Relaxed structures from a DFT study of S substituting for Al at the coincidence interface of RuAl(110) with Ti-terminated TiN(111)

They can include metastable forms and reference structures, such as a clean host or a free molecule. Learned potentials proposed many of the starting structures, and made any amorphous part.

A slab (Al77N63Ru78STi84, net moment 14.9 μB), relaxed in r2SCAN with the first 68 atoms held:
303
Lattice="-2.9827 8.4365 0 -17.8964 -4.2182 0 0 0 33.09" pbc="T T F"
N -14.542 -3.151 12.512
N -12.57 -0.913 12.497
N -15.535 -0.338 12.491
N -18.515 0.248 12.505
N -10.617 1.309 12.548
N -13.598 1.882 12.526
N -16.556 2.457 12.535
N -11.647 4.104 12.512
N -14.607 4.693 12.485
N -3.623 5.074 12.537
N -17.485 -2.55 12.551
N -9.612 -1.518 12.564
N -4.587 0.071 12.612
N -7.617 0.705 12.587
N -2.596 2.283 12.603
N -5.631 2.909 12.602
N -19.497 3.048 12.554
N -8.658 3.514 12.564
N -6.622 5.694 12.595
N -9.627 6.313 12.62
N -4.571 7.875 12.579
Ti -11.995 2.434 13.645
Ti -12.896 -2.577 13.671
Ti -15.791 -1.997 13.681
Ti -18.78 -1.41 13.663
Ti -7.98 -0.923 13.706
Ti -10.929 -0.317 13.71
Ti -13.887 0.222 13.735
Ti -16.855 0.752 13.744
Ti -19.837 1.321 13.712
Ti -8.972 1.828 13.741
Ti -14.958 3.036 13.662
Ti -3.946 3.429 13.73
Ti -17.883 3.623 13.701
Ti -20.792 4.231 13.72
Ti -12.997 5.222 13.688
Ti -4.922 6.165 13.694
Ti -7.95 6.827 13.738
Ti -2.849 0.608 13.771
Ti -5.904 1.201 13.764
Ti -7.011 4.033 13.758
Ti -10.038 4.619 13.76
Ru -15.47 -3.628 15.797
Ru -12.335 0.42 15.821
Ru -9.36 0.365 15.821
Ru -15.378 0.53 15.838
Ru -18.414 0.641 15.845
Ru -15.34 4.634 15.788
Ru -6.486 0.363 15.936
Ru -0.652 0.641 15.897
Ru -12.19 4.625 15.875
Ru -6.302 4.822 15.922
Ru -3.452 4.836 15.864
Al -13.932 -1.593 16.047
Ru -3.638 0.549 16
Ru -9.165 4.659 15.965
Al -10.859 -1.746 16.077
Al -17.003 -1.483 16.068
Al -13.752 2.548 16.07
Al -10.732 2.527 16.069
Al -7.798 2.546 16.138
Al -16.845 2.63 16.089
Al -2.088 2.718 16.123
Al -19.919 2.755 16.115
Al -7.808 -1.767 16.24
Al -4.996 2.647 16.172
Al -4.99 6.977 16.248
Al -7.888 6.814 16.363
Ti -17.89 -4.203 6.53
Ti -12.9 -2.586 6.501
Ti -15.892 -1.993 6.508
Ti -18.881 -1.392 6.531
Ti -7.923 -0.964 6.541
Ti -10.908 -0.364 6.515
Ti -13.898 0.226 6.502
Ti -16.889 0.818 6.508
Ti -19.877 1.419 6.528
Ti -8.919 1.845 6.538
Ti -11.9 2.445 6.516
Ti -14.89 3.041 6.504
Ti -17.882 3.633 6.511
Ti -9.914 4.658 6.541
Ti -12.895 5.257 6.517
Ti -4.96 6.248 6.55
Ti -2.974 0.623 6.551
Ti -5.945 1.236 6.555
Ti -3.969 3.437 6.551
Ti -6.941 4.049 6.556
Ti -7.932 6.863 6.556
N -16.224 -3.674 7.629
N -11.242 -2.048 7.623
N -14.23 -1.455 7.616
N -17.218 -0.861 7.63
N -9.254 0.165 7.648
N -12.239 0.762 7.623
N -15.228 1.354 7.615
N -18.214 1.952 7.63
N -10.25 2.979 7.647
N -13.235 3.574 7.622
N -16.222 4.166 7.616
N -11.243 5.792 7.648
N -6.275 -0.438 7.674
N -1.311 1.149 7.656
N -4.291 1.76 7.676
N -7.271 2.373 7.672
N -2.307 3.96 7.653
N -5.289 4.572 7.675
N -8.266 5.185 7.672
N -3.3 6.775 7.656
N -6.281 7.387 7.677
Ti -14.565 -3.139 8.823
Ti -17.542 -2.546 8.846
Ti -9.59 -1.515 8.845
Ti -12.573 -0.921 8.824
Ti -15.559 -0.326 8.828
Ti -18.543 0.272 8.846
Ti -10.586 1.294 8.848
Ti -13.571 1.888 8.825
Ti -16.552 2.481 8.828
Ti -19.532 3.083 8.848
Ti -14.569 4.705 8.827
Ti -4.623 0.086 8.899
Ti -7.605 0.695 8.877
Ti -2.628 2.278 8.875
Ti -5.613 2.891 8.889
Ti -8.599 3.507 8.881
Ti -11.586 4.111 8.85
Ti -3.628 5.094 8.871
Ti -6.613 5.707 8.886
Ti -9.594 6.317 8.874
Ti -4.621 7.908 8.875
N -12.906 -2.599 10.072
N -15.878 -2.01 10.081
N -18.864 -1.41 10.103
N -7.937 -0.978 10.125
N -10.921 -0.377 10.089
N -13.901 0.212 10.071
N -2.961 0.61 10.137
N -16.877 0.803 10.078
N -5.95 1.226 10.148
N -19.859 1.403 10.101
N -8.936 1.835 10.119
N -11.922 2.431 10.083
N -14.906 3.019 10.069
N -3.962 3.416 10.127
N -17.876 3.614 10.081
N -6.954 4.036 10.137
N -20.852 4.217 10.106
N -9.935 4.65 10.119
N -12.913 5.249 10.086
N -4.951 6.236 10.129
N -7.938 6.85 10.146
Ti -16.206 -3.686 11.349
Ti -11.242 -2.051 11.326
Ti -14.215 -1.462 11.312
Ti -17.205 -0.879 11.325
Ti -12.261 0.762 11.333
Ti -15.223 1.345 11.343
Ti -10.279 2.971 11.347
Ti -13.266 3.564 11.31
Ti -16.227 4.158 11.315
Ti -6.28 -0.448 11.389
Ti -9.279 0.17 11.362
Ti -1.287 1.131 11.378
Ti -4.27 1.754 11.418
Ti -18.197 1.917 11.35
Ti -7.277 2.36 11.392
Ti -2.309 3.938 11.36
Ti -5.303 4.562 11.386
Ti -8.296 5.195 11.407
Ti -11.267 5.785 11.373
Ti -3.272 6.752 11.365
Ti -6.266 7.378 11.399
Al -16.866 4.732 18.047
Al -16.899 -3.65 18.086
Ru -15.395 -1.577 18.088
Ru -12.378 -1.641 18.081
Ru -18.389 -1.536 18.135
Al -10.867 0.448 18.072
Al -16.877 0.546 18.074
Al -13.86 0.483 18.059
Ru -15.347 2.604 18.097
Ru -12.338 2.561 18.107
Ru -9.369 2.567 18.145
Ru -18.371 2.664 18.112
Al -13.844 4.673 18.062
Al -1.974 4.785 18.098
Ru -9.386 -1.674 18.152
Al -7.917 0.464 18.152
Al -4.969 0.513 18.22
Al -1.992 0.569 18.169
Ru -6.416 2.605 18.187
Ru -3.46 2.655 18.175
Al -10.842 4.655 18.151
Al -7.854 4.698 18.208
Al -4.913 4.753 18.166
Ru -3.454 6.902 18.184
Ru -9.396 6.783 18.278
Ru -6.41 6.863 18.28
Al -16.867 -1.579 20.228
Al -13.877 -1.605 20.209
Al -10.896 -1.629 20.236
Ru -18.357 0.534 20.216
Ru -15.364 0.511 20.201
Ru -12.379 0.484 20.205
Ru -9.408 0.477 20.238
Ru -0.456 0.542 20.244
Al -16.859 2.626 20.216
Al -13.865 2.598 20.221
Al -10.88 2.589 20.249
Ru -18.352 4.746 20.199
Ru -15.366 4.713 20.191
Ru -12.384 4.689 20.227
Al -7.933 -1.63 20.318
Ru -6.432 0.492 20.286
Ru -3.441 0.527 20.291
Al -19.836 2.645 20.266
Al -7.912 2.597 20.292
Al -4.928 2.623 20.3
Al -1.951 2.642 20.276
Ru -9.392 4.698 20.279
Ru -6.404 4.725 20.29
Ru -3.432 4.75 20.256
Al -4.911 6.855 20.335
Al -7.905 6.829 20.361
Al -16.849 -3.698 22.335
Ru -15.374 -1.588 22.337
Ru -12.381 -1.603 22.341
Al -16.852 0.515 22.319
Al -13.874 0.502 22.325
Al -10.904 0.493 22.339
Ru -15.374 2.605 22.335
Ru -12.375 2.593 22.349
Al -16.857 4.729 22.312
Al -13.881 4.708 22.323
Al -1.943 4.737 22.343
Ru -18.342 -1.59 22.37
Ru -9.42 -1.619 22.386
Al -7.92 0.494 22.363
Al -4.933 0.505 22.386
Al -1.937 0.52 22.371
Ru -18.341 2.626 22.36
Ru -9.408 2.606 22.39
Ru -6.419 2.614 22.405
Ru -3.435 2.622 22.397
Al -10.904 4.71 22.357
Al -7.908 4.719 22.386
Al -4.915 4.733 22.38
Ru -9.41 6.822 22.418
Ru -6.411 6.839 22.429
Ru -3.423 6.85 22.398
Al -13.88 -1.671 24.38
Ru -18.341 0.512 24.415
Ru -9.412 0.499 24.433
Al -13.877 2.678 24.382
Ru -18.347 4.722 24.439
Ru -15.37 4.721 24.442
Al -16.839 -1.594 24.471
Al -10.915 -1.603 24.478
Al -7.924 -1.608 24.5
Ru -15.313 0.508 24.502
Ru -12.444 0.5 24.512
Ru -6.426 0.503 24.473
Ru -3.434 0.511 24.474
Ru -0.44 0.516 24.455
Al -19.828 2.619 24.484
Al -16.843 2.611 24.462
Al -10.914 2.604 24.487
Al -7.916 2.612 24.498
Al -4.925 2.616 24.504
Al -1.936 2.619 24.483
Ru -12.391 4.722 24.453
Ru -9.412 4.715 24.468
Ru -6.414 4.723 24.478
Ru -3.426 4.728 24.465
Al -7.916 6.831 24.519
Al -4.913 6.838 24.513
S -13.882 0.504 26.412
Al -16.814 -3.659 26.539
Ru -15.297 -1.484 26.533
Ru -12.437 -1.492 26.538
Al -16.988 0.501 26.53
Al -10.767 0.51 26.544
Al -7.921 0.495 26.544
Ru -15.323 2.5 26.531
Ru -12.461 2.492 26.541
Al -16.829 4.739 26.52
Al -13.914 4.709 26.525
Al -10.938 4.671 26.549
Al -1.931 4.735 26.534
Ru -18.351 -1.614 26.563
Ru -9.424 -1.636 26.572
Al -4.939 0.495 26.561
Al -1.939 0.495 26.551
Ru -18.328 2.646 26.558
Ru -9.4 2.626 26.577
Ru -6.423 2.617 26.587
Ru -3.423 2.613 26.58
Al -7.908 4.734 26.557
Al -4.906 4.735 26.56
Ru -9.432 6.81 26.589
Ru -6.414 6.834 26.595
Ru -3.399 6.857 26.582
